Relaxed structures: CoSi on GaP(001)

The contact is strained to fit the semiconductor's face, in one or more orientations, and the learned potential PET-MAD chose the terminations. DFT then relaxed each cell, with the semiconductor's middle held.

A periodic cell with two interfaces (Co48Ga40P45Si47), relaxed in r2SCAN:
180
Lattice="3.8537 7.7075 0 -7.7075 3.8537 0 -0.5336 -0.4413 36.8845" pbc="T T T"
P -3.854 1.927 0.681
P 0 1.927 0.681
P -3.854 5.781 0.681
P 0 5.781 0.681
P -3.854 9.634 0.681
Ga -1.927 1.927 2.044
Ga -5.781 5.781 2.044
Ga -1.927 5.781 2.044
Ga 1.927 5.781 2.044
Ga -1.927 9.634 2.044
P -5.781 3.854 3.406
P -1.927 3.854 3.406
P -5.781 7.707 3.406
P -1.927 7.707 3.406
P 1.927 7.707 3.406
Ga -7.707 3.854 4.769
Ga -3.854 3.854 4.769
Ga 0 3.854 4.769
Ga -3.854 7.707 4.769
Ga 0 7.707 4.769
P -3.884 1.946 6.109
P 0.016 1.927 6.146
P -0.008 5.763 6.1
P -3.865 5.787 6.151
P -3.814 9.621 6.152
Ga -1.962 1.987 7.435
Ga 1.92 5.669 7.432
Ga -1.912 5.823 7.481
Ga -5.777 5.74 7.562
Ga -1.887 9.658 7.566
P 1.849 7.673 8.6
P -1.959 3.918 8.831
P -5.778 7.661 8.923
P -1.829 7.712 8.909
P -5.736 3.838 9.022
Ga -0.185 -0.032 9.994
Ga -0.071 3.805 10.243
Ga 0.157 7.599 10.236
Ga -3.757 7.738 10.229
Ga -3.741 3.979 10.434
P -0.555 1.78 11.391
P -2.87 1.904 11.415
P -4.321 9.648 11.351
P 0.101 5.699 11.724
P -3.579 5.995 11.83
Co 2.09 5.097 13.093
Si -5.669 6.622 13.149
Co -1.612 6.833 13.073
Co -3.464 3.118 13.217
Si -3.651 10.564 13.229
Co 0.283 1.269 13.333
Si 0.099 8.512 13.309
Si -1.738 4.598 13.357
Si -5.442 4.137 13.934
Si -3.502 8.037 13.983
Si -1.541 2.238 14.13
Co -3.718 5.614 14.077
Si 0.366 6.123 14.101
Co 2.076 7.589 14.243
Co -1.783 9.489 14.164
Co 0.174 3.747 14.271
Co -7.147 3.582 15.448
Co -5.198 7.441 15.403
Co -3.309 1.635 15.473
Si 0.766 1.992 15.509
Si -3.131 3.912 15.488
Co -1.362 5.5 15.475
Si 2.666 5.827 15.452
Si -1.216 7.748 15.482
Si -5.276 2.596 16.3
Si -3.346 6.447 16.282
Si -1.421 0.667 16.351
Co -1.219 3.021 16.402
Si 0.513 4.527 16.354
Co -5.05 4.936 16.359
Co 0.708 6.88 16.4
Co -3.139 8.794 16.359
Co 0.33 1.255 17.677
Co -3.53 3.172 17.674
Si -1.783 4.762 17.731
Co 2.26 5.106 17.668
Si -5.625 6.686 17.705
Co -1.603 7.024 17.677
Si 0.137 8.613 17.735
Si -3.708 10.54 17.718
Si -5.401 4.159 18.535
Si -3.472 8.013 18.532
Si -1.55 2.232 18.56
Co 0.168 3.741 18.598
Co -3.691 5.667 18.587
Si 0.382 6.087 18.561
Co 2.09 7.592 18.609
Co -1.771 9.519 18.595
Co -3.298 1.645 19.908
Si 0.743 1.997 19.933
Co -7.145 3.577 19.897
Si -3.114 3.916 19.948
Co -1.363 5.503 19.899
Si 2.665 5.849 19.947
Co -5.213 7.436 19.881
Si -1.179 7.773 19.957
Si -3.337 6.45 20.748
Si -1.429 0.663 20.777
Si -5.272 2.592 20.773
Co -1.205 3.001 20.824
Si 0.508 4.519 20.772
Co -5.054 4.937 20.793
Co -3.127 8.798 20.811
Co 0.725 6.861 20.851
Co 0.315 1.265 22.093
Co -3.523 3.15 22.132
Co 2.234 5.115 22.132
Si -5.641 6.692 22.147
Co -1.604 7.027 22.136
Si -1.761 4.741 22.168
Si 0.15 8.601 22.214
Si -3.727 10.543 22.165
Si -3.496 8.041 22.95
Co 0.181 3.753 23.001
Si -5.4 4.167 22.95
Co -3.677 5.673 22.966
Co 2.081 7.616 23.041
Si -1.516 2.258 23.062
Si 0.418 6.061 23.111
Co -1.774 9.512 23.085
Co -7.162 3.604 24.257
Co -5.182 7.51 24.327
Co -3.254 1.657 24.446
Si 0.764 2.047 24.42
Si -3.088 3.904 24.422
Co -1.378 5.518 24.35
Si -1.225 7.782 24.441
Si 2.556 5.909 24.526
Si -3.265 6.497 25.031
Co -4.966 4.967 25.104
Si -5.257 2.717 25.244
Si -1.332 0.592 25.276
Co -1.037 3.202 25.265
Co -3.147 8.83 25.265
Co 0.607 6.901 25.439
P -0.612 5.109 26.363
P -4.688 7.987 26.519
P -0.067 8.754 26.581
P -0.616 1.836 26.945
P -4.392 5.786 27.045
Ga -2.323 9.063 27.612
Ga 1.34 5.347 27.819
Ga -2.29 5.381 28.08
Ga -6.398 5.362 28.205
Ga -2.423 1.541 28.302
P -6.316 3.278 29.238
P -2.388 7.35 29.341
P 1.324 3.502 29.443
P 1.427 7.187 29.388
P -2.509 3.503 29.495
Ga -4.371 7.29 30.718
Ga -4.346 11.082 30.72
Ga -4.47 3.416 30.75
Ga -0.563 3.426 30.807
Ga -0.505 7.27 30.751
P -0.534 1.486 32.116
P -4.387 5.339 32.116
P -0.534 5.339 32.116
P -4.387 9.193 32.116
P -0.534 9.193 32.116
Ga -2.46 1.486 33.478
Ga -6.314 5.339 33.478
Ga -2.46 5.339 33.478
Ga 1.393 5.339 33.478
Ga -2.46 9.193 33.478
P -6.314 3.412 34.841
P -2.46 3.412 34.841
P 1.393 3.412 34.841
P -2.46 7.266 34.841
P 1.393 7.266 34.841
Ga -4.387 3.412 36.203
Ga -0.534 3.412 36.203
Ga -4.387 7.266 36.203
Ga -0.534 7.266 36.203
Ga 3.32 7.266 36.203

A periodic cell with two interfaces (Co56Ga40P45Si56), relaxed in r2SCAN:
197
Lattice="3.8537 7.7075 0 -7.7075 3.8537 0 -1.4943 1.1652 39.3173" pbc="T T T"
P 0 1.927 0.681
P -3.854 5.781 0.681
P 0 5.781 0.681
P -3.854 9.634 0.681
P 0 9.634 0.681
Ga -1.927 1.927 2.044
Ga -5.781 5.781 2.044
Ga -1.927 5.781 2.044
Ga 1.927 5.781 2.044
Ga -1.927 9.634 2.044
P -5.781 3.854 3.406
P -1.927 3.854 3.406
P -5.781 7.707 3.406
P -1.927 7.707 3.406
P 1.927 7.707 3.406
Ga -3.854 3.854 4.769
Ga 0 3.854 4.769
Ga -3.854 7.707 4.769
Ga 0 7.707 4.769
Ga -3.854 11.561 4.769
P -3.854 5.793 6.113
P -3.857 9.639 6.132
P -0.04 9.625 6.103
P 0.054 1.93 6.16
P -0.015 5.766 6.155
Ga -1.951 1.888 7.398
Ga 1.931 5.689 7.504
Ga -1.972 5.805 7.514
Ga -1.94 9.663 7.518
Ga -5.696 5.835 7.572
P 1.861 7.661 8.749
P -1.987 3.787 8.75
P -5.696 3.886 8.897
P -2.053 7.761 8.905
P -5.604 7.728 9.04
Ga -0.007 3.787 10.001
Ga -3.913 11.677 10.004
Ga -0.069 7.635 10.088
Ga -3.781 3.707 10.363
Ga -3.675 7.944 10.755
P -0.329 1.937 11.34
P -0.469 5.66 11.29
P 0.139 9.364 11.747
P -3.431 10.22 11.726
P -2.7 5.47 11.78
Co -1.781 1.519 12.995
Co -5.464 3.201 13.022
Co -3.465 7.088 13.029
Si -6.872 5.076 13.062
Si -5.105 8.854 13.055
Co 0.354 5.302 13.235
Si -3.139 3.259 13.296
Si -1.177 7.009 13.317
Si -0.638 3.372 13.897
Si -4.598 5.269 13.871
Si 1.326 7.227 13.882
Si -2.611 9.055 13.948
Co -4.08 10.843 13.871
Co -2.183 5.073 14.035
Co -0.254 8.915 13.983
Co -6.012 6.999 14.077
Co -0.107 1.59 15.216
Co -3.981 3.551 15.347
Si -6.241 3.68 15.333
Co 1.854 5.475 15.312
Si -2.374 1.801 15.357
Si -0.428 5.644 15.41
Co -2.016 7.383 15.407
Si -4.279 7.564 15.353
Si 2.82 7.352 16.149
Si 0.874 3.479 16.18
Co -1.462 3.697 16.24
Si -2.988 5.41 16.219
Co -5.342 5.605 16.228
Co 0.485 7.569 16.241
Si -1.04 9.273 16.206
Co -3.394 9.49 16.224
Co -1.619 1.377 17.529
Co -5.49 3.305 17.541
Co 0.303 5.231 17.549
Si -3.207 3.123 17.596
Si -7.068 5.047 17.578
Si -1.271 6.981 17.61
Co -3.562 7.16 17.555
Si -5.134 8.903 17.581
Si -0.685 3.354 18.413
Si -4.545 5.278 18.416
Co -6.046 6.987 18.45
Si 1.253 7.214 18.411
Si -2.615 9.138 18.418
Co -2.193 5.064 18.468
Co -0.262 8.921 18.467
Co -4.115 10.847 18.453
Si -2.369 1.791 19.813
Co -3.954 3.536 19.765
Si -6.227 3.717 19.811
Co -7.808 5.463 19.756
Si -0.443 5.645 19.813
Co -2.024 7.393 19.765
Si -4.301 7.569 19.809
Co -5.879 9.317 19.757
Si -2.969 5.409 20.639
Si -6.823 7.336 20.632
Si -1.04 9.268 20.643
Si -4.894 11.194 20.635
Co -1.462 3.701 20.686
Co -5.317 5.627 20.685
Co 0.469 7.56 20.683
Co -3.387 9.484 20.681
Co -1.625 1.379 21.992
Si -3.208 3.122 22.043
Co -5.477 3.306 21.988
Si -7.063 5.045 22.037
Co 0.3 5.23 21.981
Si -1.278 6.979 22.032
Co -3.553 7.153 21.981
Si -5.135 8.903 22.02
Si -2.609 9.139 22.85
Si -0.679 3.35 22.862
Co -2.187 5.061 22.901
Si -4.534 5.273 22.863
Co -6.044 6.983 22.891
Si 1.244 7.219 22.858
Co -0.266 8.924 22.916
Co -4.119 10.846 22.903
Co -3.96 3.529 24.235
Co -7.804 5.458 24.214
Si -0.442 5.659 24.248
Co -2.015 7.409 24.198
Si -4.297 7.564 24.228
Co -5.862 9.326 24.178
Si -2.37 1.79 24.281
Si -6.233 3.717 24.274
Co -1.456 3.709 25.15
Si -2.95 5.391 25.068
Si -6.803 7.324 25.051
Co 0.444 7.579 25.133
Si -1.051 9.292 25.11
Co -3.376 9.498 25.111
Si -4.901 11.188 25.107
Co -5.318 5.596 25.153
Co 0.321 5.236 26.347
Co -3.528 7.112 26.325
Co -1.61 1.346 26.446
Si -3.161 3.096 26.544
Si -5.144 8.872 26.457
Co -5.48 3.314 26.611
Si -7.061 5.02 26.647
Si -1.253 6.957 26.602
Si -2.61 8.967 27.217
Si -0.525 3.27 27.256
Si -4.463 5.254 27.323
Co -5.934 6.949 27.254
Si 1.227 7.193 27.318
Co -0.32 8.922 27.343
Co -2.135 5.034 27.404
Co -4.161 10.663 27.404
P -1.361 10.423 28.791
P -5.42 7.607 29.23
P -5.238 9.955 29.214
P -1.545 3.906 29.332
P -1.608 6.122 29.268
Ga -3.254 10.676 30.324
Ga -3.486 3.126 30.392
Ga 0.443 6.805 30.373
Ga -3.5 6.933 30.497
Ga -7.235 7.129 30.606
P -7.289 4.999 31.662
P 0.453 8.833 31.674
P -3.558 5 31.861
P -3.326 8.857 31.859
P 0.415 5.097 32.028
Ga -1.493 1.149 33.112
Ga -5.449 5.018 33.192
Ga -1.59 5.028 33.22
Ga -5.285 8.881 33.219
Ga -1.413 8.86 33.18
P -5.348 3.092 34.549
P -1.494 3.092 34.549
P -5.348 6.946 34.549
P -1.494 6.946 34.549
P -5.348 10.8 34.549
Ga -3.421 3.092 35.911
Ga -7.275 6.946 35.911
Ga -3.421 6.946 35.911
Ga 0.433 6.946 35.911
Ga -3.421 10.8 35.911
P -7.275 5.019 37.274
P -3.421 5.019 37.274
P 0.433 5.019 37.274
P -3.421 8.873 37.274
P 0.433 8.873 37.274
Ga -1.494 1.165 38.636
Ga -5.348 5.019 38.636
Ga -1.494 5.019 38.636
Ga -5.348 8.873 38.636
Ga -1.494 8.873 38.636
